Relaxed structures from a DFT study of CHCHCHC(CH)CHC adsorbed on Rh(111) precovered with 3.0 I per nm²

They can include metastable forms and reference structures, such as a clean host or a free molecule. Learned potentials proposed many of the starting structures, and made any amorphous part.

A slab (C7H5I3Rh64), relaxed in rev-vdW-DF2 with the first 32 atoms held:
79
Lattice="10.7803 0 0 -5.3901 9.336 0 0 0 22.5" pbc="T T F"
Rh 0 1.556 6
Rh 2.695 1.556 6
Rh 5.39 1.556 6
Rh 8.085 1.556 6
Rh -1.347 3.89 6
Rh 1.347 3.89 6
Rh 4.043 3.89 6
Rh 6.738 3.89 6
Rh -2.695 6.224 6
Rh 0 6.224 6
Rh 2.695 6.224 6
Rh 5.39 6.224 6
Rh -4.043 8.558 6
Rh -1.348 8.558 6
Rh 1.348 8.558 6
Rh 4.043 8.558 6
Rh 1.347 0.778 8.2
Rh 4.043 0.778 8.2
Rh 6.738 0.778 8.2
Rh 9.433 0.778 8.2
Rh 0 3.112 8.2
Rh 2.695 3.112 8.2
Rh 5.39 3.112 8.2
Rh 8.085 3.112 8.2
Rh -1.347 5.446 8.2
Rh 1.347 5.446 8.2
Rh 4.043 5.446 8.2
Rh 6.738 5.446 8.2
Rh -2.695 7.78 8.2
Rh 0 7.78 8.2
Rh 2.695 7.78 8.2
Rh 5.39 7.78 8.2
Rh -0.001 0.006 10.351
Rh 2.7 0.018 10.393
Rh 1.354 2.34 10.369
Rh 4.046 2.336 10.376
Rh 6.721 2.342 10.371
Rh 9.416 2.335 10.379
Rh 0.009 4.654 10.366
Rh 2.688 4.664 10.36
Rh 5.359 4.665 10.42
Rh 8.071 4.673 10.358
Rh -4.04 7.004 10.371
Rh -1.342 6.994 10.386
Rh 1.34 7.022 10.365
Rh 4.044 7.003 10.353
Rh -0.001 9.334 10.372
Rh 2.693 9.322 10.383
Rh -0.028 1.551 12.505
Rh 5.381 1.556 12.537
Rh 8.096 1.556 12.534
Rh 5.409 6.216 12.54
Rh -4 8.589 12.543
Rh -1.381 8.56 12.522
Rh 4.062 8.588 12.53
Rh 1.27 3.843 12.607
Rh -1.381 3.864 12.553
Rh 6.713 3.885 12.562
Rh -2.689 6.243 12.566
Rh -0.04 6.169 12.571
Rh 2.778 6.215 12.572
Rh 2.678 1.529 12.68
Rh 4.031 3.884 12.825
Rh 1.322 8.542 12.752
C 1.353 6.899 13.786
C 3.117 5.056 14.206
C 3.656 2.477 14.255
C 1.724 4.691 14.555
C 0.85 5.89 14.649
C 2.33 2.272 14.746
C 1.325 3.331 14.738
H 4.485 2.032 14.821
I 8.035 4.688 14.768
I 5.45 7.967 14.755
I 7.079 0.799 14.894
H 3.734 5.483 15.013
H 0.342 3.113 15.167
H 2.142 1.423 15.415
H 0.086 6.023 15.421

A slab (C7H5I3Rh64), relaxed in rev-vdW-DF2 with the first 32 atoms held:
79
Lattice="10.7803 0 0 -5.3901 9.336 0 0 0 22.5" pbc="T T F"
Rh 0 1.556 6
Rh 2.695 1.556 6
Rh 5.39 1.556 6
Rh 8.085 1.556 6
Rh -1.347 3.89 6
Rh 1.347 3.89 6
Rh 4.043 3.89 6
Rh 6.738 3.89 6
Rh -2.695 6.224 6
Rh 0 6.224 6
Rh 2.695 6.224 6
Rh 5.39 6.224 6
Rh -4.043 8.558 6
Rh -1.348 8.558 6
Rh 1.348 8.558 6
Rh 4.043 8.558 6
Rh 1.347 0.778 8.2
Rh 4.043 0.778 8.2
Rh 6.738 0.778 8.2
Rh 9.433 0.778 8.2
Rh 0 3.112 8.2
Rh 2.695 3.112 8.2
Rh 5.39 3.112 8.2
Rh 8.085 3.112 8.2
Rh -1.347 5.446 8.2
Rh 1.347 5.446 8.2
Rh 4.043 5.446 8.2
Rh 6.738 5.446 8.2
Rh -2.695 7.78 8.2
Rh 0 7.78 8.2
Rh 2.695 7.78 8.2
Rh 5.39 7.78 8.2
Rh 1.338 7.006 10.34
Rh 4.05 7.006 10.344
Rh 0.011 0.001 10.365
Rh 2.704 0.024 10.391
Rh 1.346 2.341 10.397
Rh 4.037 2.343 10.364
Rh 6.737 2.322 10.385
Rh 9.427 2.335 10.374
Rh -2.701 4.678 10.38
Rh 0.009 4.652 10.389
Rh 2.691 4.667 10.359
Rh 5.375 4.65 10.396
Rh -4.037 7.005 10.355
Rh -1.338 6.992 10.384
Rh -0.008 9.33 10.389
Rh 2.687 9.328 10.371
Rh -0.016 1.547 12.54
Rh 5.387 1.548 12.541
Rh 5.407 6.228 12.501
Rh 4.081 8.527 12.513
Rh -4.052 8.574 12.543
Rh 8.026 1.517 12.561
Rh -1.386 3.886 12.575
Rh 1.279 3.855 12.634
Rh 6.712 3.888 12.569
Rh -2.707 6.212 12.554
Rh -0.019 6.167 12.59
Rh 2.78 6.254 12.557
Rh -1.339 8.581 12.552
Rh 1.321 8.555 12.645
Rh 2.673 1.563 12.674
Rh 4.055 3.922 12.782
C 1.365 6.982 13.804
C 3.774 2.5 14.197
C 3.208 5.134 14.178
C 1.824 4.755 14.555
C 0.911 5.927 14.649
I 9.462 0.549 14.746
H 4.623 2.029 14.735
C 2.464 2.328 14.747
C 1.459 3.389 14.762
I -2.692 7.933 14.76
I 7.964 4.017 14.899
H 3.842 5.574 14.965
H 0.493 3.164 15.222
H 2.284 1.488 15.431
H 0.136 6.01 15.419

A slab (I3Rh64), relaxed in rev-vdW-DF2 with the first 32 atoms held:
67
Lattice="10.7803 0 0 -5.3901 9.336 0 0 0 22.5" pbc="T T F"
Rh 0 1.556 6
Rh 2.695 1.556 6
Rh 5.39 1.556 6
Rh 8.085 1.556 6
Rh -1.347 3.89 6
Rh 1.347 3.89 6
Rh 4.043 3.89 6
Rh 6.738 3.89 6
Rh -2.695 6.224 6
Rh 0 6.224 6
Rh 2.695 6.224 6
Rh 5.39 6.224 6
Rh -4.043 8.558 6
Rh -1.348 8.558 6
Rh 1.348 8.558 6
Rh 4.043 8.558 6
Rh 1.347 0.778 8.2
Rh 4.043 0.778 8.2
Rh 6.738 0.778 8.2
Rh 9.433 0.778 8.2
Rh 0 3.112 8.2
Rh 2.695 3.112 8.2
Rh 5.39 3.112 8.2
Rh 8.085 3.112 8.2
Rh -1.347 5.446 8.2
Rh 1.347 5.446 8.2
Rh 4.043 5.446 8.2
Rh 6.738 5.446 8.2
Rh -2.695 7.78 8.2
Rh 0 7.78 8.2
Rh 2.695 7.78 8.2
Rh 5.39 7.78 8.2
Rh 5.384 0.004 10.363
Rh 8.085 0.003 10.376
Rh 10.772 -0.001 10.369
Rh 1.338 2.332 10.355
Rh 4.048 2.33 10.37
Rh 6.731 2.342 10.38
Rh 9.419 2.336 10.389
Rh -0.011 4.665 10.364
Rh 2.692 4.67 10.356
Rh 5.397 4.677 10.389
Rh 8.079 4.671 10.37
Rh -4.043 7.002 10.381
Rh -1.361 7.004 10.371
Rh 1.339 7.008 10.371
Rh 4.046 7.006 10.364
Rh -2.708 9.33 10.376
Rh 0.015 1.582 12.527
Rh 2.679 1.57 12.521
Rh 1.353 3.887 12.521
Rh 4.011 3.892 12.524
Rh 0.016 6.226 12.512
Rh 2.664 6.196 12.52
Rh -1.37 8.557 12.526
Rh 4.009 8.573 12.547
Rh 5.324 1.585 12.564
Rh 8.108 1.56 12.551
Rh -1.31 3.875 12.578
Rh 6.707 3.902 12.573
Rh -2.677 6.245 12.569
Rh 5.352 6.194 12.559
Rh 1.328 8.507 12.552
Rh -4.011 8.596 12.566
I 6.656 0.729 14.698
I -2.625 4.678 14.733
I 5.346 7.83 14.705
